Relaxed structures: Pnma LaBO3(100) on I4/m Ga2Te5(101)

2 cells of LaBO3(100) on 2 of Ga2Te5(101), with [001] along [010]; the film is strained by +3.3% and −2.7% in the plane and +0.4% along its normal. The learned potential PET-MAD placed the film on the substrate, for up to three pairs of terminations. DFT then relaxed up to 6 Å on each side of the interface, with the rest of the substrate held and the rest of the film rigid, and the same atoms of each slab alone.

The interface (28 B, 20 Ga, 28 La, 84 O and 50 Te atoms), relaxed in r2SCAN+rVV10:
210
Lattice="-4.8492 6.383 0 -8.4019 -6.383 0 0 0 60.48" pbc="T T F"
Te -11.577 -1.896 7.37
Te -4.951 -1.896 7.37
Te -8.481 -4.585 8.367
Te -6.705 1.798 8.367
Ga -6.092 -3.627 8.808
Ga -4.316 2.756 8.808
Te -9.393 -1.816 9.169
Te -2.768 -1.816 9.169
Te -9.924 0.951 10.398
Te -3.298 0.951 10.398
Ga -7.688 -5.763 10.626
Ga -5.911 0.62 10.626
Te -6.716 -1.825 11.037
Te -4.94 4.558 11.037
Te -8.644 -4.702 12.868
Te -6.867 1.681 12.868
Ga -7.682 -0.803 13.284
Ga -1.057 -0.803 13.284
Te -10.293 -1.074 13.622
Te -3.668 -1.074 13.622
Te -6.146 -4.669 14.587
Te -4.369 1.714 14.587
Te -6.847 -1.881 15.553
Te -5.071 4.502 15.553
Ga -9.459 -2.152 15.891
Ga -2.833 -2.152 15.891
Te -8.497 1.747 16.307
Te -1.871 1.747 16.307
Te -10.42 -1.018 18.08
Te -3.795 -1.018 18.08
Ga -4.609 -3.502 18.497
Ga -2.833 2.881 18.497
Te -7.221 -3.773 18.834
Te -5.444 2.61 18.834
Te -7.922 -0.985 19.8
Te -1.297 -0.985 19.8
Te -8.624 1.803 20.766
Te -1.998 1.803 20.766
Ga -6.386 -4.851 21.103
Ga -4.609 1.532 21.103
Te -12.05 -0.952 21.52
Te -5.424 -0.952 21.52
Te -7.347 -3.717 23.293
Te -5.571 2.666 23.293
Ga -8.162 -6.201 23.709
Ga -6.386 0.182 23.709
Te -8.997 -0.089 24.047
Te -2.371 -0.089 24.047
Te -4.849 -3.684 25.013
Te -3.073 2.699 25.013
Te -12.176 -0.896 25.978
Te -5.551 -0.896 25.978
Ga -8.162 -1.167 26.316
Ga -1.536 -1.167 26.316
Te -8.977 -3.651 26.732
Te -7.2 2.732 26.732
Te -2.604 -0.001 28.419
Te -9.032 -0.066 28.538
Ga -3.361 -2.456 28.862
Ga -9.889 -2.533 28.971
Te -4.11 3.58 29.185
Te -5.925 -2.844 29.47
Te -8.384 -6.364 30.133
Te -6.585 -0.065 30.282
Te -7.134 2.862 31.006
Te -9.197 -3.698 31.304
Ga -3.515 2.375 31.446
Ga -9.641 2.325 31.567
Te -10.798 0.016 31.67
Te -4.116 -0.068 32.117
O -3.936 3.289 33.02
O -9.393 2.575 33.515
B -4.182 4.545 33.603
O -5.366 5.168 33.573
B -8.429 1.617 33.861
O -8.813 0.33 34.107
O -7.117 1.942 34.075
O -11.565 -1.463 34.462
La -6.576 -0.383 34.685
La -7.076 4.251 34.705
La -2.347 2.691 34.821
La -11.109 0.861 34.861
O -8.437 -4.458 35.577
B -7.96 -3.145 35.65
O -6.613 -2.896 35.615
O -4.645 1.226 35.625
O -8.882 -2.137 35.667
O -4.34 -1.131 35.695
B -3.811 0.149 35.704
O -2.443 0.317 35.709
O -5.338 4.466 36.55
O -9.551 1.289 36.727
B -8.18 1.485 36.708
B -3.969 4.657 36.652
O -7.323 0.418 36.781
O -7.703 2.779 36.76
O -11.881 -0.443 36.873
O -3.151 3.568 36.863
La -5.053 -2.655 37.592
La -0.83 0.497 37.603
La -5.373 2.165 37.734
La -9.563 -1.088 37.767
O -7.005 -4.388 38.539
O -2.806 -1.188 38.546
O -9.215 -3.506 38.618
B -7.846 -3.323 38.637
O -7.343 -2.035 38.638
O -5.018 -0.292 38.628
B -3.647 -0.116 38.641
O -3.138 1.166 38.637
O -11.168 -1.341 39.635
O -8.861 0.424 39.631
B -8.34 1.702 39.617
O -6.968 1.851 39.635
O -4.66 3.615 39.631
B -4.139 4.893 39.617
O -9.166 2.782 39.703
O -4.965 5.974 39.703
La -6.63 -0.553 40.526
La -2.429 2.639 40.526
La -11.157 1.041 40.658
La -6.956 4.233 40.658
O -6.643 -2.932 41.548
O -8.844 -2.006 41.48
O -2.442 0.259 41.548
O -4.643 1.186 41.48
O -8.535 -4.363 41.555
B -8.016 -3.084 41.567
O -4.334 -1.172 41.555
B -3.815 0.107 41.567
O -11.863 -0.427 42.546
O -9.555 1.336 42.547
B -8.182 1.486 42.53
O -7.662 2.764 42.546
O -5.354 4.527 42.547
B -3.981 4.677 42.53
O -7.353 0.407 42.617
O -3.152 3.599 42.617
La -5.043 -2.642 43.44
La -0.842 0.55 43.44
La -9.568 -1.047 43.572
La -5.367 2.145 43.572
O -7.029 -4.381 44.395
O -2.828 -1.189 44.395
O -9.229 -3.45 44.468
B -7.857 -3.301 44.481
O -7.335 -2.023 44.463
O -5.028 -0.258 44.468
B -3.656 -0.109 44.481
O -3.135 1.169 44.463
B -8.34 1.702 45.445
B -4.139 4.893 45.445
O -11.168 -1.341 45.462
O -8.861 0.424 45.458
O -6.968 1.851 45.462
O -9.166 2.782 45.531
O -4.66 3.615 45.458
O -4.965 5.974 45.531
La -6.63 -0.553 46.354
La -2.429 2.639 46.354
La -11.157 1.041 46.485
La -6.956 4.233 46.485
O -8.844 -2.006 47.307
O -4.643 1.186 47.307
O -8.535 -4.363 47.383
B -8.016 -3.084 47.395
O -6.643 -2.932 47.376
O -4.334 -1.172 47.383
B -3.815 0.107 47.395
O -2.442 0.259 47.376
O -11.851 -0.438 48.379
O -9.546 1.314 48.38
B -8.171 1.471 48.365
O -7.65 2.753 48.379
O -5.345 4.505 48.38
B -3.97 4.662 48.365
O -7.351 0.391 48.452
O -3.15 3.583 48.452
La -5.031 -2.657 49.237
La -0.83 0.534 49.237
La -9.557 -1.066 49.458
La -5.356 2.126 49.458
O -7.029 -4.389 50.163
O -2.828 -1.198 50.163
O -9.225 -3.476 50.265
B -7.86 -3.296 50.288
O -7.321 -2.03 50.262
O -5.024 -0.284 50.265
B -3.659 -0.105 50.288
O -3.12 1.162 50.262
B -8.314 1.662 51.305
O -9.136 2.762 51.315
B -4.113 4.853 51.305
O -4.935 5.953 51.315
O -11.151 -1.355 51.361
O -8.863 0.402 51.356
O -6.95 1.837 51.361
O -4.662 3.594 51.356
La -11.231 1.119 52.16
La -7.03 4.311 52.16
La -6.517 -0.709 52.256
La -2.316 2.483 52.256
O -8.48 -4.431 53.026
O -6.603 -3.01 53.02
O -4.279 -1.239 53.026
O -2.402 0.182 53.02
B -7.991 -3.126 53.128
O -8.803 -2.053 53.077
B -3.79 0.066 53.128
O -4.602 1.139 53.077

The strained slab of Pnma LaBO3(100) alone (28 B, 28 La and 84 O atoms), relaxed in r2SCAN+rVV10:
140
Lattice="-4.8492 6.383 0 -8.4019 -6.383 0 0 0 33.6" pbc="T T F"
O -9.379 2.498 7.149
O -5.182 5.687 7.147
O -11.237 -1.331 7.235
B -8.39 1.575 7.152
O -7.034 1.858 7.235
B -4.191 4.767 7.152
O -8.721 0.226 7.306
O -4.519 3.416 7.305
La -6.628 -0.428 8.139
La -10.993 0.903 8.072
La -2.427 2.764 8.138
La -6.794 4.093 8.071
O -8.413 -4.439 8.904
O -4.211 -1.248 8.904
B -7.971 -3.137 9.006
O -6.628 -2.845 9.007
O -8.9 -2.125 8.999
B -3.77 0.055 9.006
O -2.428 0.348 9.008
O -4.7 1.066 9
O -11.82 -0.479 10.071
O -9.537 1.291 10.057
B -8.169 1.454 10.054
O -7.619 2.712 10.071
O -5.337 4.482 10.056
B -3.968 4.645 10.054
O -7.362 0.347 10.178
O -3.161 3.539 10.177
La -4.992 -2.669 10.874
La -0.791 0.522 10.874
La -9.529 -1.086 11.101
La -5.328 2.106 11.101
O -6.995 -4.415 11.857
O -9.189 -3.496 11.936
O -2.794 -1.224 11.857
O -4.989 -0.304 11.936
B -7.814 -3.334 11.957
O -7.295 -2.054 11.965
B -3.613 -0.142 11.957
O -3.094 1.138 11.966
O -8.837 0.412 12.948
B -8.316 1.69 12.935
O -4.636 3.604 12.948
B -4.115 4.882 12.935
O -11.144 -1.352 12.952
O -6.943 1.839 12.952
O -9.142 2.771 13.021
O -4.941 5.962 13.021
La -6.605 -0.564 13.844
La -2.404 2.627 13.844
La -11.132 1.03 13.975
La -6.931 4.221 13.975
O -8.82 -2.017 14.797
O -4.619 1.175 14.797
O -8.511 -4.375 14.873
B -7.991 -3.096 14.884
O -6.619 -2.944 14.866
O -4.31 -1.183 14.873
B -3.79 0.096 14.884
O -2.418 0.248 14.866
B -8.158 1.474 15.848
B -3.957 4.666 15.848
O -11.839 -0.439 15.864
O -7.329 0.396 15.934
O -9.531 1.324 15.864
O -7.638 2.753 15.864
O -3.128 3.587 15.934
O -5.33 4.516 15.864
La -5.019 -2.653 16.757
La -0.818 0.538 16.757
La -9.543 -1.058 16.889
La -5.343 2.133 16.889
O -7.005 -4.392 17.713
O -2.804 -1.201 17.713
O -9.205 -3.461 17.785
B -7.832 -3.312 17.799
O -7.311 -2.034 17.78
O -5.004 -0.269 17.785
B -3.631 -0.121 17.799
O -3.11 1.157 17.78
O -11.144 -1.352 18.78
O -8.837 0.412 18.776
B -8.316 1.69 18.762
O -6.943 1.839 18.78
O -9.142 2.771 18.849
O -4.636 3.604 18.776
B -4.115 4.882 18.762
O -4.941 5.962 18.849
La -6.605 -0.564 19.671
La -2.404 2.627 19.671
La -11.132 1.03 19.803
La -6.931 4.221 19.803
O -8.82 -2.017 20.625
O -4.619 1.175 20.625
O -8.511 -4.375 20.7
B -7.991 -3.096 20.712
O -6.619 -2.944 20.694
O -4.31 -1.183 20.7
B -3.79 0.096 20.712
O -2.418 0.248 20.694
O -11.827 -0.45 21.697
O -9.521 1.302 21.698
B -8.146 1.459 21.683
O -7.626 2.742 21.697
O -5.32 4.494 21.698
B -3.945 4.651 21.683
O -7.327 0.38 21.769
O -3.126 3.571 21.769
La -5.007 -2.669 22.554
La -0.806 0.523 22.554
La -9.532 -1.077 22.775
La -5.331 2.114 22.775
O -7.005 -4.401 23.48
O -2.804 -1.209 23.48
O -9.2 -3.487 23.583
B -7.836 -3.308 23.606
O -7.297 -2.041 23.579
O -4.999 -0.296 23.583
B -3.635 -0.116 23.606
O -3.096 1.15 23.579
B -8.29 1.65 24.622
O -9.111 2.75 24.632
B -4.088 4.842 24.622
O -4.911 5.942 24.632
O -11.127 -1.366 24.678
O -8.839 0.39 24.673
O -6.926 1.825 24.678
O -4.638 3.582 24.673
La -11.207 1.107 25.478
La -7.006 4.299 25.478
La -6.493 -0.72 25.573
La -2.292 2.471 25.573
O -8.456 -4.442 26.343
O -6.579 -3.021 26.337
O -4.255 -1.251 26.343
O -2.378 0.17 26.337
B -7.966 -3.137 26.445
O -8.779 -2.064 26.395
B -3.765 0.054 26.445
O -4.578 1.127 26.395
